Relaxed structures: Fm-3m SrO(100) on P63/mmc Sc2O2S(0001)

5 cells of SrO(100) on 6 of Sc2O2S(0001), with [011] along [11-20]; the film is strained by +0.7% and −3.1% in the plane and +0.8% along its normal. The learned potential PET-MAD placed the film on the substrate, for up to three pairs of terminations. DFT then relaxed up to 6 Å on each side of the interface, with the rest of the substrate held and the rest of the film rigid, and the same atoms of each slab alone.

The interface (71 O, 18 S, 36 Sc and 35 Sr atoms), relaxed in r2SCAN+rVV10:
160
Lattice="3.5274 0 0 0 18.3288 0 0 0 50.4" pbc="T T F"
O 3.525 2.038 7.455
O 1.761 5.092 7.455
O 3.525 8.147 7.455
O 1.761 11.202 7.455
O 3.525 14.257 7.455
O 1.761 17.311 7.455
Sc 1.759 1.018 8.032
Sc 3.523 4.072 8.032
Sc 1.759 7.127 8.032
Sc 3.523 10.182 8.032
Sc 1.759 13.237 8.032
Sc 3.523 16.292 8.032
S 3.523 -0.001 9.815
S 1.76 3.054 9.815
S 3.523 6.109 9.815
S 1.76 9.163 9.815
S 3.523 12.218 9.815
S 1.76 15.273 9.815
Sc 1.76 1.016 11.604
Sc 3.524 4.071 11.604
Sc 1.76 7.126 11.604
Sc 3.524 10.181 11.604
Sc 1.76 13.236 11.604
Sc 3.524 16.291 11.604
O 3.523 2.036 12.119
O 1.76 5.091 12.119
O 3.523 8.146 12.119
O 1.76 11.201 12.119
O 3.523 14.255 12.119
O 1.76 17.31 12.119
O 1.764 1.018 13.75
O 0 4.073 13.75
O 1.764 7.128 13.75
O 0 10.183 13.75
O 1.764 13.238 13.75
O 0 16.292 13.75
Sc 0 2.036 14.273
Sc 1.764 5.091 14.273
Sc 0 8.146 14.273
Sc 1.764 11.201 14.273
Sc 0 14.256 14.273
Sc 1.764 17.311 14.273
S 0 0 16.066
S 1.764 3.055 16.066
S 0 6.11 16.066
S 1.764 9.164 16.066
S 0 12.219 16.066
S 1.764 15.274 16.066
Sc 0 2.036 17.858
Sc 1.764 5.091 17.858
Sc 0 8.146 17.858
Sc 1.764 11.201 17.858
Sc 0 14.256 17.858
Sc 1.764 17.311 17.858
O 1.764 1.018 18.382
O 0 4.073 18.382
O 1.764 7.128 18.382
O 0 10.183 18.382
O 1.764 13.238 18.382
O 0 16.292 18.382
O 0.005 2.035 20.002
O 1.766 5.092 19.983
O 3.527 8.152 19.986
O 1.762 11.213 20.007
O 3.521 14.253 20.036
O 1.767 17.297 20.056
Sc 1.769 1.002 20.537
Sc 0.004 4.059 20.495
Sc 1.763 7.125 20.476
Sc 3.526 10.193 20.496
Sc 1.757 13.267 20.543
Sc 0.001 16.284 20.642
S 0.003 6.106 22.234
S 1.775 3.108 22.293
S 1.762 9.149 22.267
S 3.516 12.153 22.334
S 0.034 0.043 22.368
S 1.746 15.256 22.451
Sc 1.747 7.108 23.928
Sc 1.807 1.099 24.039
Sc 0.036 4.154 24.049
Sc 1.721 13.165 24.045
Sc 0.021 10.083 24.06
O 3.487 8.041 24.598
O 3.498 2.211 24.69
O 1.817 5.16 24.653
O 1.798 11.019 24.733
O 3.467 14.032 24.827
Sc 0.167 16.298 24.812
O 1.934 17.537 24.889
O 0.294 16.121 26.759
Sr 2.257 14.069 27.323
Sr 2.16 3.252 27.36
Sr 2.218 6.886 27.399
Sr 2.161 10.527 27.415
Sr 2.143 18.012 27.406
O 0.381 5.022 27.538
O 0.413 1.353 27.6
O 0.441 8.754 27.58
O 0.462 12.415 27.589
O 2.194 14.304 29.903
Sr 0.409 1.429 30.02
O 2.177 3.204 30.012
Sr 0.42 5.059 29.999
O 2.188 6.886 29.991
Sr 0.424 8.718 30.016
O 2.189 10.59 30.038
Sr 0.431 12.366 30.014
O 2.178 17.809 29.969
Sr 0.42 16.056 30.059
O 0.422 1.394 32.599
Sr 2.186 3.227 32.599
O 0.422 5.06 32.599
Sr 2.186 6.893 32.599
O 0.422 8.725 32.599
Sr 2.186 10.558 32.599
O 0.422 12.391 32.599
Sr 2.186 14.224 32.599
O 0.422 16.057 32.599
Sr 2.186 17.89 32.599
Sr 0.422 1.394 35.195
O 2.186 3.227 35.195
Sr 0.422 5.06 35.195
O 2.186 6.893 35.195
Sr 0.422 8.725 35.195
O 2.186 10.558 35.195
Sr 0.422 12.391 35.195
O 2.186 14.224 35.195
Sr 0.422 16.057 35.195
O 2.186 17.89 35.195
O 0.422 1.394 37.79
Sr 2.186 3.227 37.79
O 0.422 5.06 37.79
Sr 2.186 6.893 37.79
O 0.422 8.725 37.79
Sr 2.186 10.558 37.79
O 0.422 12.391 37.79
Sr 2.186 14.224 37.79
O 0.422 16.057 37.79
Sr 2.186 17.89 37.79
Sr 0.422 1.395 40.385
O 2.185 3.228 40.381
Sr 0.422 5.061 40.385
O 2.185 6.894 40.381
Sr 0.422 8.727 40.385
O 2.185 10.559 40.381
Sr 0.422 12.392 40.385
O 2.185 14.225 40.381
Sr 0.422 16.058 40.385
O 2.185 17.891 40.381
O 0.42 1.39 42.877
O 0.42 5.056 42.877
O 0.42 8.722 42.877
O 0.42 12.387 42.877
O 0.42 16.053 42.877
Sr 2.185 3.226 42.954
Sr 2.185 6.892 42.954
Sr 2.185 10.558 42.954
Sr 2.185 14.224 42.954
Sr 2.185 17.89 42.954

The strained slab of Fm-3m SrO(100) alone (35 O and 35 Sr atoms), relaxed in r2SCAN+rVV10:
70
Lattice="3.5274 0 0 0 18.3288 0 0 0 28.8" pbc="T T F"
O 0.424 1.397 6.72
Sr 2.188 3.231 6.658
O 0.424 5.063 6.72
Sr 2.188 6.897 6.658
O 0.424 8.729 6.72
Sr 2.188 10.563 6.658
O 0.424 12.394 6.72
Sr 2.188 14.228 6.658
O 0.424 16.06 6.72
Sr 2.188 17.894 6.658
Sr 0.424 1.399 9.221
O 2.188 3.231 9.194
Sr 0.424 5.064 9.221
O 2.188 6.897 9.194
Sr 0.424 8.73 9.221
O 2.188 10.563 9.194
Sr 0.424 12.396 9.221
O 2.188 14.229 9.194
Sr 0.424 16.062 9.221
O 2.188 17.895 9.194
O 0.425 1.399 11.805
Sr 2.189 3.232 11.805
O 0.425 5.065 11.805
Sr 2.189 6.897 11.805
O 0.425 8.73 11.805
Sr 2.189 10.563 11.805
O 0.425 12.396 11.805
Sr 2.189 14.229 11.805
O 0.425 16.062 11.805
Sr 2.189 17.895 11.805
Sr 0.425 1.399 14.4
O 2.189 3.232 14.4
Sr 0.425 5.065 14.4
O 2.189 6.897 14.4
Sr 0.425 8.73 14.4
O 2.189 10.563 14.4
Sr 0.425 12.396 14.4
O 2.189 14.229 14.4
Sr 0.425 16.062 14.4
O 2.189 17.895 14.4
O 0.425 1.399 16.995
Sr 2.189 3.232 16.995
O 0.425 5.065 16.995
Sr 2.189 6.897 16.995
O 0.425 8.73 16.995
Sr 2.189 10.563 16.995
O 0.425 12.396 16.995
Sr 2.189 14.229 16.995
O 0.425 16.062 16.995
Sr 2.189 17.895 16.995
Sr 0.425 1.4 19.59
O 2.188 3.233 19.587
Sr 0.425 5.066 19.59
O 2.188 6.898 19.587
Sr 0.425 8.731 19.59
O 2.188 10.564 19.587
Sr 0.425 12.397 19.59
O 2.188 14.23 19.587
Sr 0.425 16.063 19.59
O 2.188 17.896 19.587
O 0.424 1.395 22.082
O 0.424 5.061 22.082
O 0.424 8.726 22.082
O 0.424 12.392 22.082
O 0.424 16.058 22.082
Sr 2.188 3.231 22.16
Sr 2.188 6.897 22.16
Sr 2.188 10.563 22.16
Sr 2.188 14.228 22.16
Sr 2.188 17.894 22.16
